Relaxed crystal structures

ZnBe2Se3 (P42/mmc), relaxed in r2SCAN+rVV10:
{"group": "P4_2/mmc", "cell": {"a": 3.711, "c": 16.485}, "sites": [["Zn", "2e", 0, 0, 0.25], ["Be", "4h", 0.5, 0.5, 0.0825], ["Se", "2c", 0, 0.5, 0], ["Se", "4i", 0, 0.5, 0.3431]]}

ZnBe2Se3 (C2), relaxed in r2SCAN+rVV10:
{"group": "C2", "cell": {"a": 11.825, "b": 5.317, "c": 11.263, "beta": 108.09}, "sites": [["Zn", "2a", 0, 0, 0], ["Zn", "4c", 0.3349, -0.0014, 0.4438], ["Be", "4c", 0.3319, -0.0009, 0.1102], ["Be", "4c", 0.6654, -0.0001, 0.2185], ["Be", "4c", -0.0044, -0.0028, 0.3266], ["Se", "2b", 0, 0.2062, 0.5], ["Se", "4c", 0.6553, 0.249, 0.3736], ["Se", "4c", 0.3301, 0.262, 0.2663], ["Se", "4c", -0.0008, 0.2678, 0.1741], ["Se", "4c", 0.6753, 0.2342, 0.0577]]}

ZnBe2Se3 (Pna21), relaxed in r2SCAN+rVV10:
{"group": "Pna2_1", "cell": {"a": 6.463, "b": 11.252, "c": 6.175}, "sites": [["Zn", "4a", 0.6659, 0.1627, 0], ["Be", "4a", 0.1633, -0.0041, -0.004], ["Be", "4a", 0.6731, 0.833, -0.002], ["Se", "4a", 0.1562, 0.012, 0.3598], ["Se", "4a", 0.6617, 0.167, 0.3936], ["Se", "4a", 0.6837, 0.8448, 0.3589]]}

ZnBe2Se3 (Cc), relaxed in r2SCAN+rVV10:
{"group": "Cc", "cell": {"a": 11.258, "b": 6.487, "c": 12.283, "beta": 90.02}, "sites": [["Zn", "4a", 0, 0.1654, 0], ["Zn", "4a", 0.8274, -0.002, 0.2509], ["Be", "4a", 0.3308, 0.1586, 0.0004], ["Be", "4a", 0.6597, 0.1682, 0.0008], ["Be", "4a", 0.1677, -0.0003, 0.2508], ["Be", "4a", 0.4976, -0.0018, 0.2508], ["Se", "4a", 0.0089, 0.1739, 0.1964], ["Se", "4a", 0.6516, 0.1782, 0.1849], ["Se", "4a", 0.3322, 0.1433, 0.1842], ["Se", "4a", 0.8185, 0.012, 0.4484], ["Se", "4a", 0.1752, 0.012, 0.4329], ["Se", "4a", 0.4967, 0.983, 0.4331]]}

ZnBe2Se3 (P61), relaxed in r2SCAN+rVV10:
{"group": "P6_1", "cell": {"a": 6.487, "c": 18.495}, "sites": [["Zn", "6a", 0.336, 0.0014, 0], ["Be", "6a", 0.6659, 0.6722, 0], ["Be", "6a", -0.0073, 0.3304, 0.0031], ["Se", "6a", 0.3326, 0.9767, 0.1301], ["Se", "6a", 0.6847, 0.6886, 0.1219], ["Se", "6a", 0.9738, 0.3287, 0.1261]]}

ZnBe2Se3 (I-4m2), relaxed in r2SCAN+rVV10:
{"group": "I-4m2", "cell": {"a": 3.742, "c": 209.249}, "sites": [["Zn", "2a", 0, 0, 0], ["Zn", "4e", 0.5, 0.5, 0.0144], ["Zn", "4e", 0, 0, 0.0289], ["Zn", "4e", 0.5, 0.5, 0.0433], ["Zn", "4e", 0, 0, 0.0577], ["Zn", "4e", 0.5, 0.5, 0.0722], ["Zn", "4e", 0, 0, 0.0866], ["Be", "4e", 0.5, 0.5, 0.0998], ["Be", "4e", 0, 0, 0.1118], ["Be", "4e", 0.5, 0.5, 0.1238], ["Be", "4e", 0, 0, 0.1358], ["Be", "4e", 0.5, 0.5, 0.1479], ["Be", "4e", 0, 0, 0.1599], ["Be", "4e", 0.5, 0.5, 0.1719], ["Be", "4e", 0, 0, 0.1839], ["Be", "4e", 0.5, 0.5, 0.1959], ["Be", "4e", 0, 0, 0.2079], ["Be", "4e", 0.5, 0.5, 0.22], ["Be", "4e", 0, 0, 0.232], ["Be", "4e", 0.5, 0.5, 0.244], ["Se", "4f", 0, 0.5, 0.0072], ["Se", "4f", 0.5, 0, 0.0217], ["Se", "4f", 0, 0.5, 0.0361], ["Se", "4f", 0.5, 0, 0.0505], ["Se", "4f", 0, 0.5, 0.065], ["Se", "4f", 0.5, 0, 0.0794], ["Se", "4f", 0, 0.5, 0.0939], ["Se", "4f", 0.5, 0, 0.1058], ["Se", "4f", 0, 0.5, 0.1178], ["Se", "4f", 0.5, 0, 0.1298], ["Se", "4f", 0, 0.5, 0.1419], ["Se", "4f", 0.5, 0, 0.1539], ["Se", "4f", 0, 0.5, 0.1659], ["Se", "4f", 0.5, 0, 0.1779], ["Se", "4f", 0, 0.5, 0.1899], ["Se", "4f", 0.5, 0, 0.2019], ["Se", "4f", 0, 0.5, 0.2139], ["Se", "4f", 0.5, 0, 0.226], ["Se", "4f", 0, 0.5, 0.238], ["Se", "2d", 0, 0.5, 0.75]]}

ZnBe2Se3 (P31), relaxed in r2SCAN+rVV10:
{"group": "P3_1", "cell": {"a": 6.506, "c": 9.193}, "sites": [["Zn", "3a", 0.2247, 0.1147, 0], ["Be", "3a", 0.5478, 0.7741, 0.0016], ["Be", "3a", 0.8866, 0.4457, 0.0022], ["Se", "3a", 0.2423, 0.1076, 0.2617], ["Se", "3a", 0.5346, 0.754, 0.2466], ["Se", "3a", 0.8889, 0.4637, 0.2477]]}
